Relaxed surfaces of CuIn2AsTe2 (I-4m2)

Miller indices refer to the conventional cell with roughly a = 4.4 Å, c = 18.6 Å. A slab's termination, or an adsorbate's site, needn't be the most stable one. Unless it was free, the lattice is the bulk crystal's, which may come from another functional.

A (100) slab (4 As, 4 Cu, 8 In and 8 Te atoms), relaxed in r2SCAN with the first 12 atoms held:
24
Lattice="4.3783 0 0 0 18.6038 0 0 0 20.9074" pbc="T T F"
Te 0 1.371 9.359
In 2.189 3.147 9.359
Te 0 7.931 9.359
Cu 2.189 9.302 9.359
As 0 13.953 9.359
In 2.189 15.456 9.359
Cu 0 0 11.548
As 2.189 4.651 11.548
In 0 6.155 11.548
Te 2.189 10.673 11.548
In 0 12.449 11.548
Te 2.189 17.233 11.548
As 2.189 4.418 7.013
Te 2.189 10.471 6.975
Te 2.189 16.96 7.053
In 0 5.688 7.669
In 0 11.957 7.768
Cu 0 17.986 7.751
In 2.189 2.655 13.14
Cu 2.189 8.685 13.157
In 2.189 14.99 13.238
Te 0 1.169 13.933
Te 0 7.658 13.855
As 0 13.72 13.895

A (100) slab (4 As, 4 Cu, 8 In and 8 Te atoms), relaxed in r2SCAN with the first 12 atoms held:
24
Lattice="4.3783 0 0 0 18.6038 0 0 0 20.9074" pbc="T T F"
Te 2.189 10.471 5.725
As 2.189 4.418 5.763
Te 2.189 16.96 5.803
In 0 5.688 6.419
In 0 11.957 6.518
Cu 0 17.986 6.501
Te 0 1.371 8.109
In 2.189 3.147 8.109
Te 0 7.931 8.109
Cu 2.189 9.302 8.109
As 0 13.953 8.109
In 2.189 15.456 8.109
As 2.189 4.774 10.23
Te 2.189 10.663 10.292
Cu 0 0.045 10.351
In 0 12.459 10.384
Te 2.189 17.218 10.362
In 0 6.326 10.518
In 2.189 2.795 11.855
Cu 2.189 8.786 12.021
In 2.189 14.985 12.046
Te 0 1.3 12.667
As 0 13.72 12.724
Te 0 7.801 12.804

A (100) slab with H added as an adsorbate (8 As, 8 Cu, 1 H, 16 In and 16 Te atoms), relaxed in r2SCAN with the first 24 atoms held:
49
Lattice="8.7565 0 0 0 18.6038 0 0 0 20.9074" pbc="T T F"
Te 2.189 10.471 5.725
Te 6.567 10.471 5.725
As 2.189 4.418 5.763
As 6.567 4.418 5.763
Te 2.189 16.96 5.803
Te 6.567 16.96 5.803
In 0 5.688 6.419
In 4.378 5.688 6.419
In 0 11.957 6.518
In 4.378 11.957 6.518
Cu 0 17.986 6.501
Cu 4.378 17.986 6.501
Te 0 1.371 8.109
Te 4.378 1.371 8.109
In 2.189 3.147 8.109
In 6.567 3.147 8.109
Te 0 7.931 8.109
Te 4.378 7.931 8.109
Cu 2.189 9.302 8.109
Cu 6.567 9.302 8.109
As 0 13.953 8.109
As 4.378 13.953 8.109
In 2.189 15.456 8.109
In 6.567 15.456 8.109
As 2.189 4.627 10.291
As 6.567 4.725 10.258
Te 2.189 10.69 10.272
Te 6.567 10.693 10.269
Te 2.189 17.234 10.329
Te 6.567 17.224 10.333
Cu 4.381 0.062 10.356
Cu 8.754 0.062 10.356
In 0.06 6.208 10.447
In 4.318 6.208 10.447
In 0.001 12.496 10.407
In 4.377 12.496 10.407
In 6.567 2.719 11.901
Cu 2.189 8.794 11.98
Cu 6.567 8.79 11.966
In 2.189 15.029 12.039
In 6.567 15.021 12.046
In 2.189 3.222 12.536
Te 0.057 1.319 12.615
Te 4.321 1.319 12.615
Te 4.381 7.751 12.727
Te 8.754 7.751 12.727
As 0.003 13.752 12.736
As 4.375 13.752 12.736
H 2.189 4.186 13.967

A (100) slab with H added as an adsorbate (8 As, 8 Cu, 1 H, 16 In and 16 Te atoms), relaxed in r2SCAN with the first 24 atoms held:
49
Lattice="8.7565 0 0 0 18.6038 0 0 0 20.9074" pbc="T T F"
Te 2.189 10.471 5.725
Te 6.567 10.471 5.725
As 2.189 4.418 5.763
As 6.567 4.418 5.763
Te 2.189 16.96 5.803
Te 6.567 16.96 5.803
In 0 5.688 6.419
In 4.378 5.688 6.419
In 0 11.957 6.518
In 4.378 11.957 6.518
Cu 0 17.986 6.501
Cu 4.378 17.986 6.501
Te 0 1.371 8.109
Te 4.378 1.371 8.109
In 2.189 3.147 8.109
In 6.567 3.147 8.109
Te 0 7.931 8.109
Te 4.378 7.931 8.109
Cu 2.189 9.302 8.109
Cu 6.567 9.302 8.109
As 0 13.953 8.109
As 4.378 13.953 8.109
In 2.189 15.456 8.109
In 6.567 15.456 8.109
Te 2.189 10.719 10.246
Te 6.567 10.744 10.235
As 2.189 4.741 10.256
As 6.567 4.742 10.253
Te 2.189 17.141 10.341
Cu 0.016 18.569 10.324
Cu 4.362 18.569 10.324
Te 6.567 17.16 10.378
In 0 6.296 10.491
In 4.379 6.296 10.491
In 0.022 12.561 10.456
In 4.356 12.561 10.456
In 2.189 2.723 11.849
In 6.567 2.731 11.853
Cu 2.189 8.854 11.975
Cu 6.567 8.873 11.957
In 6.567 14.914 12.168
Te -0.001 1.236 12.642
Te 4.379 1.236 12.642
In 2.189 15.371 12.614
Te 4.384 7.823 12.762
Te 8.75 7.823 12.762
As 0.055 13.75 12.764
As 4.323 13.75 12.764
H 2.189 16.53 13.917

A (100) slab (8 As, 8 Cu, 16 In and 16 Te atoms), relaxed in r2SCAN with the first 24 atoms held:
48
Lattice="8.7565 0 0 0 18.6038 0 0 0 20.9074" pbc="T T F"
Te 2.189 10.471 5.725
Te 6.567 10.471 5.725
As 2.189 4.418 5.763
As 6.567 4.418 5.763
Te 2.189 16.96 5.803
Te 6.567 16.96 5.803
In 0 5.688 6.419
In 4.378 5.688 6.419
In 0 11.957 6.518
In 4.378 11.957 6.518
Cu 0 17.986 6.501
Cu 4.378 17.986 6.501
Te 0 1.371 8.109
Te 4.378 1.371 8.109
In 2.189 3.147 8.109
In 6.567 3.147 8.109
Te 0 7.931 8.109
Te 4.378 7.931 8.109
Cu 2.189 9.302 8.109
Cu 6.567 9.302 8.109
As 0 13.953 8.109
As 4.378 13.953 8.109
In 2.189 15.456 8.109
In 6.567 15.456 8.109
As 2.189 4.776 10.228
As 6.567 4.772 10.23
Cu 4.38 0.042 10.35
Cu 8.755 0.042 10.35
Te 2.189 10.666 10.29
Te 6.567 10.663 10.291
In 4.381 12.46 10.382
In 8.754 12.46 10.382
Te 2.189 17.216 10.363
Te 6.567 17.22 10.363
In 4.38 6.323 10.519
In 8.755 6.323 10.519
In 2.189 2.8 11.853
In 6.567 2.79 11.851
Cu 2.189 8.789 12.021
Cu 6.567 8.788 12.023
In 2.189 14.982 12.046
In 6.567 14.986 12.047
Te 0.004 1.302 12.665
Te 4.375 1.302 12.665
As -0.001 13.718 12.723
As 4.379 13.718 12.723
Te 0 7.803 12.803
Te 4.378 7.803 12.803

A (100) slab (8 As, 8 Cu, 16 In and 16 Te atoms), relaxed in HSE06+D4 with the first 24 atoms held:
48
Lattice="8.7565 0 0 0 18.6038 0 0 0 20.9074" pbc="T T F"
Te 2.189 10.471 5.725
Te 6.567 10.471 5.725
As 2.189 4.418 5.763
As 6.567 4.418 5.763
Te 2.189 16.96 5.803
Te 6.567 16.96 5.803
In 0 5.688 6.419
In 4.378 5.688 6.419
In 0 11.957 6.518
In 4.378 11.957 6.518
Cu 0 17.986 6.501
Cu 4.378 17.986 6.501
Te 0 1.371 8.109
Te 4.378 1.371 8.109
In 2.189 3.147 8.109
In 6.567 3.147 8.109
Te 0 7.931 8.109
Te 4.378 7.931 8.109
Cu 2.189 9.302 8.109
Cu 6.567 9.302 8.109
As 0 13.953 8.109
As 4.378 13.953 8.109
In 2.189 15.456 8.109
In 6.567 15.456 8.109
As 2.189 4.79 10.188
As 6.567 4.79 10.188
Cu 0 0.02 10.324
Cu 4.378 0.02 10.324
Te 2.189 10.711 10.251
Te 6.567 10.711 10.251
In 0 12.459 10.348
In 4.378 12.459 10.348
Te 2.189 17.192 10.332
Te 6.567 17.192 10.332
In 0 6.324 10.469
In 4.378 6.324 10.469
In 2.189 2.805 11.787
In 6.567 2.805 11.787
Cu 2.189 8.803 11.963
Cu 6.567 8.803 11.963
In 2.189 14.969 11.983
In 6.567 14.969 11.983
Te 0 1.344 12.619
Te 4.378 1.344 12.619
Te 0 7.781 12.736
Te 4.378 7.781 12.736
As 0 13.718 12.668
As 4.378 13.718 12.668

A (100) slab with H added as an adsorbate (8 As, 8 Cu, 1 H, 16 In and 16 Te atoms), relaxed in HSE06+D4 with the first 24 atoms held:
49
Lattice="8.7565 0 0 0 18.6038 0 0 0 20.9074" pbc="T T F"
Te 2.189 10.471 5.725
Te 6.567 10.471 5.725
As 2.189 4.418 5.763
As 6.567 4.418 5.763
Te 2.189 16.96 5.803
Te 6.567 16.96 5.803
In 0 5.688 6.419
In 4.378 5.688 6.419
In 0 11.957 6.518
In 4.378 11.957 6.518
Cu 0 17.986 6.501
Cu 4.378 17.986 6.501
Te 0 1.371 8.109
Te 4.378 1.371 8.109
In 2.189 3.147 8.109
In 6.567 3.147 8.109
Te 0 7.931 8.109
Te 4.378 7.931 8.109
Cu 2.189 9.302 8.109
Cu 6.567 9.302 8.109
As 0 13.953 8.109
As 4.378 13.953 8.109
In 2.189 15.456 8.109
In 6.567 15.456 8.109
As 6.567 4.739 10.223
Te 2.189 10.739 10.232
Te 6.567 10.741 10.23
Cu 0.002 0.046 10.332
Cu 4.376 0.046 10.332
As 2.189 4.643 10.251
Te 2.189 17.212 10.296
Te 6.567 17.205 10.299
In 0.059 6.204 10.392
In 4.319 6.204 10.392
In 0.001 12.5 10.374
In 4.377 12.5 10.374
In 6.567 2.733 11.848
Cu 2.189 8.818 11.918
Cu 6.567 8.814 11.902
In 2.189 15.018 11.974
In 6.567 15.014 11.98
In 2.189 3.232 12.475
Te 0.053 1.357 12.567
Te 4.325 1.357 12.567
Te 4.38 7.727 12.661
Te 8.754 7.727 12.661
As 0.002 13.761 12.68
As 4.376 13.761 12.68
H 2.189 4.195 13.901
